Relaxed structures: P21/m PbTi3O7(001) on Fd-3m Ag2MoO4(111)

3 cells of PbTi3O7(001) on 2 of Ag2MoO4(111), with [100] along [1-10]; the film is strained by −0.8% and −0.9% in the plane and +0.9% along its normal. The learned potential PET-MAD placed the film on the substrate, for up to three pairs of terminations. DFT then relaxed up to 6 Å on each side of the interface, with the rest of the substrate held and the rest of the film rigid, and the same atoms of each slab alone.

The interface (Ag32Mo16O148Pb12Ti36), relaxed in r2SCAN+rVV10:
244
Lattice="-3.2668 5.6582 0 -9.8003 -5.6582 0 0 0 60.48" pbc="T T F"
O -6.539 -3.77 7.932
O -3.111 1.985 7.887
Ag -3.263 -1.869 9.191
Mo -6.521 -3.765 9.627
Mo -3.205 1.934 9.582
O -3.245 0.202 10.131
O -4.712 2.791 10.131
O -7.968 -2.91 10.243
O -9.794 0.214 10.243
O -8.269 2.757 10.201
O -1.785 2.739 10.288
Ag -8.089 -0.893 11.348
Ag -9.759 -3.877 11.354
Ag -11.508 -0.86 11.366
Ag -5.037 -0.873 11.497
Ag -1.475 -0.844 11.486
Ag -6.536 1.733 11.492
O -4.694 1.068 12.821
O -8.011 -4.618 12.875
O -6.549 -2.101 12.868
O -8.364 1.031 12.865
O -1.789 1.062 12.866
O -3.237 3.577 12.869
O -9.802 -1.885 13.006
O -3.258 -1.878 12.991
Mo -9.818 1.875 13.445
Mo -3.243 1.898 13.442
Ag -6.548 -0.009 14.147
Ag -13.056 0.005 14.172
Mo -9.8 -1.886 14.767
Mo -3.267 -1.886 14.767
O -6.534 -3.772 15.214
O -3.267 1.886 15.214
O -9.8 -3.565 15.361
O -11.254 -1.047 15.361
O -8.346 -1.047 15.361
O -4.721 -1.047 15.361
O -1.813 -1.047 15.361
O -6.534 2.093 15.361
Ag -8.167 -4.715 16.767
Ag -6.533 -1.886 16.767
Ag -8.167 0.943 16.767
Ag -4.9 0.943 16.767
Ag -1.633 0.943 16.767
Ag -3.267 3.772 16.767
O -11.254 -2.726 18.174
O -8.346 -2.726 18.174
O -4.721 -2.726 18.174
O -9.8 -0.207 18.174
O -3.267 -0.207 18.174
O -5.079 2.933 18.174
O -6.533 0 18.321
O 0 0 18.321
Mo -9.8 -1.886 18.768
Mo -3.267 -1.886 18.768
Ag -6.534 -3.772 19.435
Ag -3.267 1.886 19.435
Mo -6.533 0 20.102
Mo 0 0 20.102
O -9.8 -1.886 20.549
O -3.267 -1.886 20.549
O -8.346 -4.819 20.695
O -6.534 -1.679 20.695
O -7.988 0.839 20.695
O -5.079 0.84 20.695
O -1.454 0.839 20.695
O -3.267 3.979 20.695
Ag -8.167 -2.829 22.102
Ag -4.9 -2.829 22.102
Ag -9.8 0 22.102
Ag -3.267 0 22.102
Ag -4.9 2.829 22.102
Ag -1.633 2.829 22.102
O -9.8 -3.979 23.509
O -11.613 -0.839 23.509
O -7.988 -0.839 23.509
O -5.079 -0.84 23.509
O -1.454 -0.84 23.509
O -6.534 1.679 23.509
O -6.534 -3.772 23.655
O -3.267 1.886 23.655
Mo -6.533 0 24.103
Mo 0 0 24.103
Ag -9.836 -1.931 24.709
Ag -3.346 -1.881 24.749
Mo -9.824 1.864 25.433
Mo -3.328 1.882 25.424
O -9.808 -5.617 25.866
O -6.513 -0.036 25.87
O -9.743 0.171 25.882
O -4.805 2.728 25.871
O -8.096 -3.065 26.032
O -1.872 2.705 26.016
O -5.167 -2.924 26.131
O -3.428 0.206 26.073
Ag -8.14 -1.342 27.326
Ag -11.283 -1.08 27.305
Ag -1.978 -0.731 27.334
Ag -6.505 2.014 27.378
Ag -9.807 -3.884 27.694
Ag -5.093 -0.919 27.837
O -3.607 3.875 28.172
O -8.037 0.486 28.43
O -10.939 0.918 28.412
O -4.711 1.25 28.753
O -1.864 1.794 28.942
Mo -3.469 2.451 29.231
Mo -9.43 1.205 29.294
O -5.861 -2.691 29.36
O -9.511 0.351 30.825
O -3.734 3.145 30.829
Ag -6.778 -1.508 31.042
O -8.64 -1.889 32.17
O -5.521 0.01 32.191
O -2.092 1.787 32.238
O -7.313 3.177 32.73
Ti -3.068 3.311 32.728
Ti -9.642 -0.369 32.765
O -3.959 5.021 32.877
O -10.592 1.302 32.979
Ti -6.336 1.487 32.972
O -11.202 -1.36 33.082
O -7.983 0.587 33.217
O -4.706 2.433 33.236
Ti -8.126 -2.958 33.648
Ti -4.786 -1.131 33.595
Ti -1.52 0.736 33.589
O -3.347 0.08 34.14
O -9.885 -3.652 34.181
O -6.603 -1.752 34.156
O -9.214 -1.083 34.605
O -2.667 2.717 34.629
O -5.966 0.861 34.707
Ti -10.94 -1.86 35.089
Ti -7.71 0.02 35.124
Ti -4.355 1.957 35.132
O -4.52 -1.627 35.539
O -7.829 -3.421 35.632
O -1.286 0.303 35.621
O -11.724 -0.428 35.746
O -8.514 1.408 35.821
O -5.172 3.327 35.837
Ti -9.425 -4.455 36.042
Ti -6.162 -2.565 36.042
Ti -2.878 -0.675 36.042
O -10.417 -2.742 36.681
O -7.122 -0.869 36.689
O -3.867 0.993 36.686
O -9.275 -4.698 37.853
O -6.009 -2.812 37.853
O -2.742 -0.926 37.853
Pb -10.052 0.418 38.112
Pb -6.786 2.304 38.112
Pb -3.519 4.19 38.112
Ti -10.203 -3.082 38.639
Ti -6.936 -1.196 38.639
Ti -3.67 0.69 38.639
O -8.471 -2.324 38.942
O -5.205 -0.438 38.942
O -1.938 1.448 38.942
O -11.108 -1.549 39.148
O -7.841 0.337 39.148
O -4.574 2.223 39.148
O -10.453 1.133 40.307
O -7.186 3.019 40.307
O -3.919 4.905 40.307
O -9.825 -3.749 40.516
O -6.558 -1.863 40.516
O -3.291 0.023 40.516
Ti -8.094 -2.995 40.818
Ti -4.827 -1.109 40.818
Ti -1.561 0.777 40.818
Pb -11.513 -0.839 41.343
Pb -8.246 1.047 41.343
Pb -4.98 2.933 41.343
O -9.018 -1.375 41.604
O -5.751 0.511 41.604
O -2.484 2.397 41.604
O -7.891 -3.33 42.777
O -4.624 -1.443 42.777
O -1.357 0.443 42.777
Ti -8.864 -1.624 43.405
Ti -5.597 0.262 43.405
Ti -2.33 2.149 43.405
O -9.809 0.032 43.704
O -6.542 1.918 43.704
O -3.275 3.804 43.704
O -10.464 -2.629 43.827
O -7.197 -0.743 43.827
O -3.93 1.143 43.827
Ti -7.381 -4.234 44.389
Ti -4.114 -2.349 44.389
Ti -0.848 -0.462 44.389
O -9.138 -4.95 44.866
O -5.872 -3.064 44.866
O -2.605 -1.178 44.866
O -8.398 -2.436 45.298
O -5.131 -0.55 45.298
O -1.864 1.336 45.298
Ti -10.155 -3.148 45.775
Ti -6.888 -1.262 45.775
Ti -3.621 0.624 45.775
O -10.34 0.902 46.337
O -7.073 2.788 46.337
O -3.807 4.675 46.337
O -10.991 -1.757 46.46
O -7.724 0.129 46.46
O -4.457 2.015 46.46
Ti -11.945 -0.103 46.76
Ti -8.678 1.783 46.76
Ti -5.411 3.669 46.76
O -9.655 -4.04 47.385
O -6.389 -2.153 47.385
O -3.122 -0.267 47.385
O -11.802 -0.334 48.551
O -8.535 1.552 48.551
O -5.269 3.439 48.551
Pb -9.35 -0.809 49.168
Pb -6.084 1.077 49.168
Pb -2.817 2.963 49.168
Ti -9.472 -4.362 49.283
Ti -6.205 -2.476 49.283
Ti -2.938 -0.59 49.283
O -7.73 -3.608 49.563
O -4.463 -1.722 49.563
O -1.196 0.164 49.563
O -10.339 -2.867 50.034
O -7.073 -0.981 50.034
O -3.806 0.905 50.034
O -9.062 -5.071 51.066
O -5.795 -3.184 51.066
O -2.528 -1.298 51.066
Ti -10.623 1.402 51.395
Ti -7.357 3.288 51.395
Ti -4.09 5.175 51.395
O -9.697 -0.197 51.457
O -6.43 1.689 51.457
O -3.163 3.575 51.457
Pb -10.453 -2.682 52.338
Pb -7.186 -0.796 52.338
Pb -3.919 1.09 52.338
O -8.03 -3.088 52.591
O -4.763 -1.202 52.591
O -1.496 0.684 52.591
